Relaxed point defects in Li3PaSe4 (P2/c)

Each is one defect in a periodic cell, named by the atoms that it adds and removes. Nearby atoms may have rearranged, and its site needn't be the most stable one. Unless it was free, the lattice is the bulk crystal's, which may come from another functional.

One Pa vacancy (Li24Pa7Se32, net moment 1 μB), relaxed in r2SCAN:
63
Lattice="-4.424 7.9751 -6.5448 -4.424 -7.9751 -6.5448 -22.4932 0 -13.1101" pbc="T T T"
Se -27.395 1.032 -23.105
Li -26.365 2.944 -21.287
Li -26.159 -1.092 -21.031
Se -25.222 -3.108 -19.704
Se -21.803 -1.039 -19.648
Se -25.271 1.019 -19.639
Se -25.162 4.944 -19.622
Se -23.808 -5.35 -18.035
Li -24.131 -1.041 -17.996
Li -20.708 0.842 -18.023
Pa -24.112 2.829 -18.03
Li -20.794 -2.803 -17.884
Li -23.984 6.853 -17.902
Se -19.573 -4.851 -16.393
Se -16.088 0.988 -16.446
Se -22.926 1.079 -16.367
Se -19.551 3.02 -16.371
Se -23.073 4.943 -16.405
Se -23.016 -3.004 -16.34
Se -19.681 -0.913 -16.245
Li -22.092 -1.026 -14.951
Li -18.183 0.895 -14.913
Li -14.872 2.814 -14.874
Li -21.956 3.158 -14.908
Li -15.017 -0.861 -14.754
Li -18.521 -7.091 -14.714
Pa -18.507 -2.804 -14.733
Pa -18.594 5.104 -14.679
Se -10.481 -0.997 -13.177
Se -17.45 -4.88 -13.11
Se -13.895 -3.043 -13.073
Se -17.366 -0.966 -13.132
Se -14.027 1.013 -13.063
Se -13.938 4.919 -13.126
Se -17.552 2.903 -13.038
Pa -12.87 -5.125 -11.464
Li -16.215 -2.844 -11.504
Li -9.493 -2.817 -11.495
Li -12.835 -0.923 -11.506
Li -16.215 0.801 -11.452
Pa -12.891 2.86 -11.469
Li -12.825 7.076 -11.496
Li -9.625 0.969 -11.159
Se -8.361 -0.961 -9.851
Se -8.281 -4.874 -9.839
Se -15.256 -1.01 -9.759
Se -11.817 1.004 -9.828
Se -8.326 3.057 -9.794
Se -11.856 4.935 -9.84
Se -11.853 -3.126 -9.722
Li -7.305 1.038 -8.255
Pa -7.229 5.079 -8.273
Li -7.207 -7.113 -8.18
Pa -7.261 -2.789 -8.196
Li -10.729 -0.835 -8.157
Li -10.512 2.884 -8.243
Se -6.082 -0.955 -6.655
Se -6.205 -4.887 -6.553
Se -9.608 0.996 -6.49
Se -6.187 3.061 -6.528
Li -5.016 0.805 -4.95
Li -4.86 -2.958 -4.899
Se -3.961 -0.986 -3.26

One Se vacancy (Li24Pa8Se31, net moment 2 μB), relaxed in r2SCAN:
63
Lattice="-4.424 7.9751 -6.5448 -4.424 -7.9751 -6.5448 -22.4932 0 -13.1101" pbc="T T T"
Se -27.384 0.939 -22.971
Li -26.334 -0.844 -21.262
Li -26.25 2.816 -21.267
Se -25.209 -3.202 -19.699
Se -21.805 -1.037 -19.665
Se -25.229 0.982 -19.606
Se -25.16 4.926 -19.621
Li -20.569 -2.808 -18.031
Li -24.085 -0.874 -18.003
Li -20.691 0.841 -18.041
Pa -24.107 2.836 -18.008
Pa -24.017 -4.998 -17.844
Li -24.001 6.788 -17.811
Se -16.062 1.003 -16.469
Se -19.565 -4.84 -16.375
Se -22.906 1.038 -16.388
Se -19.519 3.026 -16.393
Se -23.036 4.897 -16.381
Se -22.97 -2.991 -16.339
Se -19.66 -0.906 -16.259
Li -22.008 -1.023 -14.957
Li -18.146 0.892 -14.963
Li -22.09 3.071 -14.904
Li -18.483 -7.072 -14.753
Pa -18.498 -2.804 -14.736
Li -15.059 -0.828 -14.737
Li -15.055 2.864 -14.721
Pa -18.494 5.098 -14.737
Se -10.409 -0.969 -13.184
Se -17.479 2.979 -13.158
Se -17.44 -4.873 -13.1
Se -13.918 -3.046 -13.091
Se -17.406 -0.941 -13.117
Se -14.03 0.984 -13.062
Se -13.982 4.952 -13.105
Pa -12.853 -5.137 -11.488
Li -16.276 -2.848 -11.483
Li -16.256 0.846 -11.456
Pa -12.863 2.872 -11.499
Li -12.787 7.053 -11.524
Li -9.436 -2.832 -11.447
Li -12.959 -0.879 -11.393
Li -9.778 0.743 -11.246
Se -8.289 -4.926 -9.835
Se -11.824 -3.07 -9.834
Se -15.236 -1.032 -9.77
Se -8.33 -0.97 -9.847
Se -11.813 0.997 -9.796
Se -8.315 3.066 -9.805
Se -11.822 4.957 -9.805
Li -10.634 -0.847 -8.199
Li -7.235 0.89 -8.202
Li -10.646 2.857 -8.219
Pa -7.25 5.165 -8.179
Li -7.249 -7.026 -8.138
Pa -7.262 -2.852 -8.137
Se -6.066 -0.988 -6.573
Se -6.177 3.095 -6.558
Se -6.112 -4.964 -6.529
Se -9.592 0.999 -6.517
Li -5.047 -2.876 -4.906
Li -4.982 0.826 -4.938
Se -3.935 -0.983 -3.246

Br in place of one Se atom (BrLi18Pa6Se23, charge +1), relaxed in r2SCAN:
48
Lattice="-6.8227 7.9751 -0.0103 2.3987 7.9751 -6.5345 -4.424 -7.9751 -6.5448" pbc="T T T"
Pa -6.035 2.837 -11.464
Li -2.75 0.795 -11.385
Li -5.966 6.879 -11.377
Se -4.878 0.999 -9.864
Se -4.897 8.978 -9.89
Se -8.28 3.068 -9.816
Se -1.431 3.077 -9.841
Se -4.966 4.884 -9.795
Se -8.361 6.985 -9.795
Li -3.897 -5.003 -8.296
Li -7.065 0.884 -8.329
Li -3.831 -0.819 -8.176
Li -3.811 2.861 -8.167
Pa -7.236 5.147 -8.191
Pa -0.434 5.164 -8.151
Li -3.817 7.139 -8.158
Li -7.253 8.892 -8.161
Li -3.799 10.849 -8.147
Se -6.104 -0.978 -6.591
Se -2.683 4.898 -6.553
Se -6.088 6.97 -6.598
Se 0.766 6.989 -6.604
Se -6.169 -4.887 -6.539
Se -2.666 -3.125 -6.539
Br -9.635 0.968 -6.536
Se -2.761 0.999 -6.496
Se -6.194 3.063 -6.532
Se -2.764 8.979 -6.498
Se -6.19 11.073 -6.544
Se -2.665 12.885 -6.54
Li -5.034 -2.855 -4.913
Li -1.615 -0.879 -4.908
Li -5 0.829 -4.918
Pa -1.613 2.832 -4.906
Pa -8.372 2.909 -4.857
Li -4.978 5.129 -4.923
Li -1.624 7.063 -4.912
Li -5.028 8.814 -4.92
Li -5.039 13.08 -4.914
Se -0.453 1.011 -3.31
Se -3.871 3.091 -3.287
Se -7.356 4.927 -3.254
Se -0.561 4.922 -3.277
Se -3.965 -0.99 -3.225
Se -3.97 6.999 -3.217
Li -6.305 6.986 -1.806
Li -2.811 0.938 -1.642
Pa -2.818 5.154 -1.64

Br in place of one Se atom (BrLi18Pa6Se23, atomic moments summing to 1 μB), loosely relaxed in r2SCAN:
48
Lattice="-6.8227 7.9751 -0.0103 2.3987 7.9751 -6.5345 -4.424 -7.9751 -6.5448" pbc="T T T"
Pa -6.035 2.841 -11.456
Li -2.735 0.79 -11.383
Li -5.961 6.897 -11.361
Se -4.882 0.988 -9.86
Se -4.882 8.948 -9.852
Se -8.287 3.063 -9.828
Se -1.508 3.059 -9.816
Se -4.973 4.886 -9.803
Se -8.361 6.97 -9.792
Li -3.894 -4.995 -8.291
Li -7.064 0.899 -8.318
Li -3.817 -0.834 -8.172
Li -3.799 2.878 -8.17
Pa -7.237 5.132 -8.175
Pa -0.415 5.145 -8.203
Li -3.807 7.13 -8.165
Li -7.244 8.895 -8.178
Li -3.811 10.848 -8.16
Se -2.687 -3.094 -6.565
Se -6.106 -0.978 -6.593
Se -6.179 3.069 -6.555
Se -6.086 6.975 -6.592
Se 0.76 6.986 -6.6
Se -6.174 -4.887 -6.544
Br -9.644 0.966 -6.536
Se -2.764 0.995 -6.497
Se -2.681 4.902 -6.545
Se -2.763 8.981 -6.498
Se -6.175 11.054 -6.534
Se -2.663 12.889 -6.537
Li -5.019 -2.865 -4.904
Li -1.617 -0.89 -4.9
Li -5.022 0.841 -4.91
Pa -1.616 2.844 -4.921
Li -4.997 5.116 -4.923
Li -1.609 7.054 -4.935
Li -5.032 8.824 -4.925
Li -5.039 13.086 -4.928
Pa -8.389 2.914 -4.811
Se -0.454 1.026 -3.312
Se -3.864 3.092 -3.278
Se -0.561 4.926 -3.274
Se -3.967 -0.98 -3.247
Se -7.303 4.963 -3.243
Se -3.96 7.012 -3.221
Li -6.325 6.985 -1.805
Li -2.809 0.909 -1.644
Pa -2.818 5.154 -1.644

Br in place of one Se atom (BrLi18Pa6Se23, charge -1), loosely relaxed in r2SCAN:
48
Lattice="-6.8227 7.9751 -0.0103 2.3987 7.9751 -6.5345 -4.424 -7.9751 -6.5448" pbc="T T T"
Li -2.676 0.724 -11.503
Pa -6.032 2.83 -11.468
Li -6.045 7.055 -11.466
Se -4.876 0.985 -9.867
Se -8.319 3.049 -9.851
Br -1.584 3.001 -9.833
Se -4.942 4.894 -9.824
Se -8.379 7.001 -9.781
Se -4.893 8.934 -9.829
Li -3.822 -5.107 -8.186
Li -3.831 -0.86 -8.19
Li -7.255 0.905 -8.217
Pa -7.231 5.124 -8.205
Pa -0.353 5.174 -8.161
Li -3.804 7.1 -8.171
Li -3.797 10.844 -8.195
Li -3.985 2.83 -8.081
Li -7.202 8.748 -8.07
Se -6.101 -0.961 -6.619
Se -6.15 3.037 -6.552
Se -2.67 4.884 -6.59
Se -6.057 6.945 -6.577
Se 0.76 7.002 -6.566
Se -6.154 11.015 -6.592
Se -2.683 12.876 -6.559
Se -6.152 -4.884 -6.537
Se -2.68 -3.099 -6.535
Se -9.607 0.99 -6.505
Se -2.756 0.966 -6.533
Se -2.742 8.959 -6.524
Li -5.138 -2.775 -5.02
Li -1.6 -0.935 -4.913
Li -5.007 0.829 -4.918
Pa -8.38 2.811 -4.932
Pa -1.607 2.828 -4.935
Li -5.018 5.084 -4.905
Li -1.632 7.067 -4.896
Li -5.016 8.816 -4.931
Li -5.005 13.063 -4.905
Se -3.961 -1.034 -3.269
Se -0.463 0.982 -3.325
Se -3.884 3.05 -3.3
Se -7.345 4.891 -3.287
Se -0.527 4.909 -3.286
Se -3.965 6.999 -3.27
Li -2.808 0.941 -1.664
Pa -2.817 5.143 -1.674
Li -6.202 7.133 -1.671

As in place of one Se atom (AsLi18Pa6Se23, charge -1), relaxed in r2SCAN:
48
Lattice="-6.8227 7.9751 -0.0103 2.3987 7.9751 -6.5345 -4.424 -7.9751 -6.5448" pbc="T T T"
Li -2.55 0.855 -11.465
Pa -6.03 2.824 -11.45
Li -6.072 7.135 -11.452
Se -4.881 0.989 -9.871
Se -8.297 3.086 -9.846
Se -1.497 3.085 -9.802
Se -4.978 4.9 -9.822
Se -8.396 6.976 -9.765
Se -4.861 8.957 -9.841
Li -3.812 -0.846 -8.178
Li -3.831 2.878 -8.189
Pa -7.233 5.141 -8.183
Pa -0.401 5.135 -8.198
Li -3.827 7.156 -8.199
Li -7.213 8.895 -8.213
Li -3.833 10.832 -8.199
Li -3.763 -5.13 -8.132
Li -7.331 0.938 -8.108
Se -6.187 -4.892 -6.554
Se -2.667 -3.046 -6.574
Se -6.058 -1.014 -6.608
Se -6.151 3.096 -6.558
Se -2.663 4.894 -6.556
Se -6.073 6.985 -6.601
Se 0.719 6.968 -6.581
Se -2.669 12.849 -6.566
As -9.584 1.004 -6.507
Se -2.768 1.003 -6.507
Se -2.76 8.966 -6.498
Se -6.172 11.05 -6.54
Pa -8.457 2.781 -4.953
Li -5.006 -2.88 -4.92
Li -1.611 -0.933 -4.926
Li -5.049 0.826 -4.914
Pa -1.61 2.829 -4.916
Li -5.046 5.095 -4.924
Li -1.607 7.052 -4.914
Li -5.021 8.804 -4.913
Li -5.038 13.082 -4.916
Se -0.465 0.985 -3.339
Se -3.864 3.071 -3.289
Se -7.38 4.894 -3.28
Se -0.554 4.89 -3.273
Se -3.954 6.969 -3.254
Se -3.958 -0.99 -3.24
Pa -2.814 5.15 -1.651
Li -2.801 0.913 -1.636
Li -6.202 7.205 -1.584

As in place of one Se atom (AsLi18Pa6Se23, charge +1), loosely relaxed in r2SCAN:
48
Lattice="-6.8227 7.9751 -0.0103 2.3987 7.9751 -6.5345 -4.424 -7.9751 -6.5448" pbc="T T T"
Pa -6.019 2.858 -11.493
Li -2.734 0.67 -11.322
Li -6.126 6.973 -11.049
Se -4.877 1.018 -9.872
Se -8.287 3.098 -9.888
Se -1.398 2.967 -9.827
Se -4.979 4.892 -9.782
Se -8.402 6.941 -9.747
Se -4.824 8.965 -9.707
Li -7.196 1.091 -8.542
Li -3.849 -4.904 -8.402
Li -3.671 -0.704 -8.28
Li -3.79 2.852 -8.169
Pa -0.388 5.122 -8.207
Li -7.229 8.879 -8.16
Pa -7.244 5.106 -8.145
Li -3.792 7.102 -8.112
Li -3.835 10.823 -8.119
Se -6.162 -4.69 -6.56
Se -2.694 -3.265 -6.559
As -8.988 0.601 -6.589
Se -2.647 4.882 -6.591
Se -6.148 6.976 -6.585
Se 0.781 6.995 -6.644
Se -2.752 12.806 -6.583
Se -6.788 -0.571 -6.534
Se -6.079 3.122 -6.531
Se -2.687 8.965 -6.513
Se -6.192 11.067 -6.509
Se -2.812 0.98 -6.437
Li -5.027 5.107 -4.992
Li -5.05 8.854 -4.997
Li -5.042 13.097 -4.95
Li -1.599 -0.902 -4.865
Pa -8.295 2.729 -4.881
Pa -1.627 2.85 -4.891
Li -1.586 7.067 -4.949
Li -5.005 0.898 -4.8
Li -4.941 -3.093 -4.709
Se -3.999 6.971 -3.413
Se -3.966 -1.073 -3.289
Se -0.45 1.069 -3.274
Se -3.888 3.085 -3.281
Se -7.358 4.881 -3.29
Se -0.642 5.004 -3.246
Li -2.816 0.895 -1.688
Pa -2.973 5.22 -1.709
Li -6.205 7.132 -1.72

As in place of one Se atom (AsLi18Pa6Se23, charge +3), loosely relaxed in r2SCAN:
48
Lattice="-6.8227 7.9751 -0.0103 2.3987 7.9751 -6.5345 -4.424 -7.9751 -6.5448" pbc="T T T"
Pa -6.061 2.801 -11.497
Li -2.845 0.735 -11.347
Li -6.646 6.181 -11.2
Se -4.925 8.87 -9.992
Se -4.89 1.003 -9.89
Se -1.373 3.055 -9.892
Se -8.296 3.081 -9.836
Se -5.011 4.868 -9.824
Se -8.463 6.982 -9.761
Li -7.025 1.031 -8.471
Li -3.982 -4.828 -8.42
Li -3.725 -0.685 -8.246
Li -3.806 2.878 -8.201
Pa -7.25 5.148 -8.18
Pa -0.441 5.193 -8.162
Li -3.805 6.979 -8.122
Li -7.363 8.892 -8.109
Li -3.778 10.91 -8.067
Se -6.183 -4.793 -6.576
Se -2.739 -3.152 -6.589
Se -6.153 -0.754 -6.58
Se -2.693 4.934 -6.586
Se -6.136 7.001 -6.612
Se 0.808 7.03 -6.639
Se -2.796 8.974 -6.569
Se -6.21 11.089 -6.558
Se -2.755 12.796 -6.621
Se -2.768 1.033 -6.497
Se -6.139 3.136 -6.545
As -8.136 0.224 -5.608
Li -4.967 5.226 -4.957
Li -1.634 7.089 -4.984
Li -5.07 8.871 -4.952
Li -1.616 -0.797 -4.906
Pa -1.63 2.889 -4.919
Pa -8.299 3.061 -4.882
Li -5.174 13.075 -4.933
Li -5.045 -2.92 -4.798
Li -4.817 0.961 -4.822
Se -0.465 1.106 -3.277
Se -3.916 3.133 -3.313
Se -0.657 5.043 -3.284
Se -3.965 -0.998 -3.248
Se -7.313 4.946 -3.229
Se -4.041 7.089 -3.139
Li -6.392 7.033 -1.876
Li -2.82 0.949 -1.668
Pa -2.917 5.162 -1.686

As in place of one Se atom (AsLi18Pa6Se23, atomic moments summing to 0.5 μB), relaxed in r2SCAN:
48
Lattice="-6.8227 7.9751 -0.0103 2.3987 7.9751 -6.5345 -4.424 -7.9751 -6.5448" pbc="T T T"
Li -6.062 7.071 -11.451
Li -2.557 0.906 -11.405
Pa -6.034 2.828 -11.447
Se -4.899 0.993 -9.862
Se -8.304 3.084 -9.838
As -1.48 3.065 -9.79
Se -4.989 4.907 -9.814
Se -8.388 6.988 -9.756
Se -4.93 8.967 -9.828
Li -3.812 -5.123 -8.183
Li -3.825 -0.824 -8.182
Li -7.258 0.941 -8.188
Li -3.761 2.909 -8.203
Pa -7.238 5.136 -8.182
Pa -0.39 5.157 -8.159
Li -3.825 7.132 -8.175
Li -3.824 10.856 -8.19
Li -7.216 8.789 -8.102
Se -2.679 -3.082 -6.552
Se -6.095 -0.97 -6.612
Se -6.158 3.082 -6.553
Se -6.07 6.955 -6.583
Se 0.759 7.001 -6.567
Se -6.191 11.028 -6.564
Se -2.664 12.867 -6.551
Se -6.155 -4.872 -6.515
Se -9.566 0.996 -6.527
Se -2.772 0.998 -6.498
Se -2.659 4.907 -6.518
Se -2.749 8.974 -6.511
Li -5.089 -2.797 -5.017
Li -1.624 -0.937 -4.895
Li -5.022 0.837 -4.914
Pa -8.417 2.838 -4.925
Pa -1.617 2.829 -4.91
Li -5.029 5.09 -4.89
Li -1.603 7.056 -4.919
Li -5.026 8.807 -4.921
Li -5.02 13.097 -4.902
Se -4.002 -1.056 -3.258
Se -0.473 0.982 -3.323
Se -3.867 3.06 -3.268
Se -7.356 4.906 -3.272
Se -0.551 4.883 -3.256
Se -3.955 6.977 -3.233
Li -2.786 0.943 -1.622
Pa -2.812 5.147 -1.642
Li -6.224 7.132 -1.645

As in place of one Se atom (AsLi18Pa6Se23, charge +2, atomic moments summing to 0.8 μB), loosely relaxed in r2SCAN:
48
Lattice="-6.8227 7.9751 -0.0103 2.3987 7.9751 -6.5345 -4.424 -7.9751 -6.5448" pbc="T T T"
Pa -6.047 2.786 -11.493
Li -2.776 0.776 -11.327
Li -6.613 6.198 -11.208
Se -4.954 8.868 -9.96
Se -4.883 0.994 -9.895
Se -1.435 3.106 -9.86
Se -8.284 3.064 -9.844
Se -5.003 4.863 -9.825
Se -8.474 6.959 -9.741
Li -3.972 -4.839 -8.432
Li -6.986 1.01 -8.39
Li -3.811 -0.765 -8.202
Li -3.803 2.882 -8.208
Pa -7.251 5.136 -8.173
Pa -0.437 5.2 -8.17
Li -3.814 6.988 -8.128
Li -7.36 8.89 -8.134
Li -3.768 10.932 -8.097
Se -6.17 -4.845 -6.573
Se -2.77 -3.133 -6.638
Se -6.12 -0.875 -6.591
Se -6.115 3.148 -6.571
Se -2.688 4.939 -6.579
Se -6.139 7.003 -6.605
Se 0.818 7.036 -6.628
Se -2.8 8.979 -6.574
Se -6.214 11.087 -6.566
Se -2.735 12.791 -6.613
Se -2.77 1.03 -6.507
As -8.293 0.339 -5.552
Li -1.639 7.09 -4.971
Li -5.053 -2.868 -4.866
Li -1.619 -0.8 -4.905
Li -4.889 0.935 -4.881
Pa -1.638 2.878 -4.93
Pa -8.336 3.07 -4.882
Li -4.967 5.221 -4.947
Li -5.057 8.857 -4.942
Li -5.161 13.066 -4.927
Se -0.461 1.1 -3.291
Se -3.905 3.132 -3.319
Se -0.623 5.011 -3.328
Se -3.966 -0.966 -3.242
Se -7.304 4.988 -3.211
Se -4.01 7.1 -3.142
Li -6.361 7.031 -1.866
Li -2.812 0.959 -1.665
Pa -2.857 5.181 -1.679

One interstitial H atom (HLi18Pa6Se24, charge +1), loosely relaxed in r2SCAN:
49
Lattice="-6.8227 7.9751 -0.0103 2.3987 7.9751 -6.5345 -4.424 -7.9751 -6.5448" pbc="T T T"
Pa -6.017 2.856 -11.456
Li -2.702 0.715 -11.325
Li -6.059 6.868 -11.223
Se -4.858 1.018 -9.862
Se -8.262 3.075 -9.812
Se -1.46 3.097 -9.818
Se -4.964 4.899 -9.768
Se -4.912 8.998 -9.847
Se -8.379 6.973 -9.743
Li -7.056 0.94 -8.434
Li -3.808 -4.978 -8.35
Pa -7.23 5.144 -8.15
Li -3.824 -0.799 -8.145
Li -3.803 2.878 -8.145
Pa -0.443 5.19 -8.149
Li -3.822 7.17 -8.135
Li -7.249 8.904 -8.139
Li -3.831 10.861 -8.132
Se -6.186 -0.903 -6.578
Se -6.1 6.99 -6.572
Se 0.738 7.008 -6.58
Se -6.144 -4.849 -6.532
Se -2.684 -3.102 -6.525
H -8.284 0.259 -6.53
Se -9.63 0.984 -6.526
Se -2.78 1.014 -6.472
Se -6.197 3.084 -6.494
Se -2.691 4.918 -6.539
Se -2.757 9.003 -6.483
Se -6.198 11.094 -6.524
Se -2.672 12.903 -6.52
Li -5.038 -2.834 -4.878
Li -1.626 -0.866 -4.888
Li -5.022 0.881 -4.874
Pa -1.628 2.856 -4.891
Li -4.997 5.138 -4.912
Li -1.623 7.078 -4.912
Li -5.035 8.841 -4.914
Li -5.041 13.093 -4.912
Pa -8.391 2.926 -4.824
Se -0.467 1.04 -3.304
Se -3.885 3.109 -3.265
Se -0.573 4.95 -3.259
Se -3.979 -0.971 -3.214
Se -7.368 4.952 -3.223
Se -3.981 7.007 -3.22
Li -6.318 7.064 -1.759
Li -2.809 0.953 -1.637
Pa -2.831 5.175 -1.637

One interstitial H atom (HLi18Pa6Se24, charge -1), loosely relaxed in r2SCAN:
49
Lattice="-6.8227 7.9751 -0.0103 2.3987 7.9751 -6.5345 -4.424 -7.9751 -6.5448" pbc="T T T"
Li -2.55 0.826 -11.402
Pa -6.056 2.87 -11.41
Li -6.082 7.166 -11.383
Se -4.862 0.986 -9.901
Se -1.424 3.142 -9.855
Se -4.877 9.092 -9.903
Se -8.316 3.08 -9.812
Se -5.013 4.907 -9.767
Se -8.353 6.963 -9.712
Li -3.874 7.242 -8.254
Li -7.169 8.908 -8.271
Li -3.846 -5.124 -8.193
Li -3.788 -0.851 -8.184
Li -7.254 0.909 -8.175
Li -3.817 2.87 -8.229
Pa -0.415 5.178 -8.199
Li -3.836 10.871 -8.175
Pa -7.268 5.106 -8.009
Se -2.943 -3.087 -6.7
Se -6.061 2.838 -6.678
Se -6.117 -1.003 -6.594
Se -2.67 4.901 -6.575
Se -6.034 7.031 -6.579
Se 0.734 7.001 -6.579
Se -6.23 -4.896 -6.549
Se -2.729 0.998 -6.507
Se -9.584 1.064 -6.49
Se -2.774 9.01 -6.486
Se -6.179 11.091 -6.549
Se -2.687 12.899 -6.54
H -7.457 4.687 -5.977
Li -5.077 0.874 -4.963
Pa -8.353 3.013 -5.034
Li -5.048 -2.875 -4.904
Li -1.607 -0.872 -4.893
Pa -1.618 2.85 -4.93
Li -5.03 5.119 -4.942
Li -1.615 7.09 -4.932
Li -5.014 8.843 -4.894
Li -4.999 13.112 -4.869
Se -0.472 1.027 -3.319
Se -3.88 3.102 -3.306
Se -0.599 4.925 -3.307
Se -3.978 -0.947 -3.234
Se -7.346 5.002 -3.237
Se -3.971 7.006 -3.223
Li -2.848 0.944 -1.611
Pa -2.834 5.156 -1.642
Li -6.219 7.206 -1.612

One interstitial H atom (HLi18Pa6Se24, atomic moments summing to 0.7 μB), loosely relaxed in r2SCAN:
49
Lattice="-6.8227 7.9751 -0.0103 2.3987 7.9751 -6.5345 -4.424 -7.9751 -6.5448" pbc="T T T"
Pa -6.048 2.852 -11.452
Li -2.611 0.851 -11.441
Li -6.067 7.102 -11.426
Se -4.89 1.025 -9.866
Se -4.893 9.021 -9.876
Se -8.307 3.096 -9.834
Se -1.456 3.114 -9.835
Se -5.001 4.918 -9.802
Se -8.389 7.002 -9.763
Li -3.843 -5.131 -8.211
Li -3.822 -0.781 -8.197
Li -7.269 0.907 -8.204
Li -3.767 2.908 -8.235
Pa -0.41 5.176 -8.192
Li -3.839 7.189 -8.204
Li -7.218 8.92 -8.221
Li -3.823 10.864 -8.181
Pa -7.266 5.161 -8.149
Se -2.808 -3.063 -6.612
Se -6.084 -0.973 -6.596
Se -6.12 2.989 -6.603
Se -2.663 4.921 -6.558
Se -6.085 6.998 -6.579
Se 0.74 6.999 -6.594
Se -6.181 11.083 -6.553
Se -2.671 12.891 -6.56
Se -6.188 -4.866 -6.54
Se -9.59 1.031 -6.508
Se -2.779 1.038 -6.497
Se -2.771 9 -6.495
H -7.49 4.576 -6.022
Pa -8.416 2.894 -4.952
Li -5.073 -2.844 -4.871
Li -1.639 -0.844 -4.881
Li -5.033 0.845 -4.89
Pa -1.606 2.851 -4.916
Li -4.974 5.153 -4.896
Li -1.606 7.09 -4.921
Li -5.021 8.834 -4.907
Li -5.015 13.109 -4.915
Se -0.471 1.019 -3.332
Se -3.867 3.116 -3.295
Se -0.555 4.919 -3.273
Se -7.368 4.95 -3.273
Se -3.966 -0.961 -3.23
Se -3.958 7.006 -3.228
Li -2.826 0.942 -1.626
Pa -2.814 5.177 -1.636
Li -6.221 7.176 -1.643
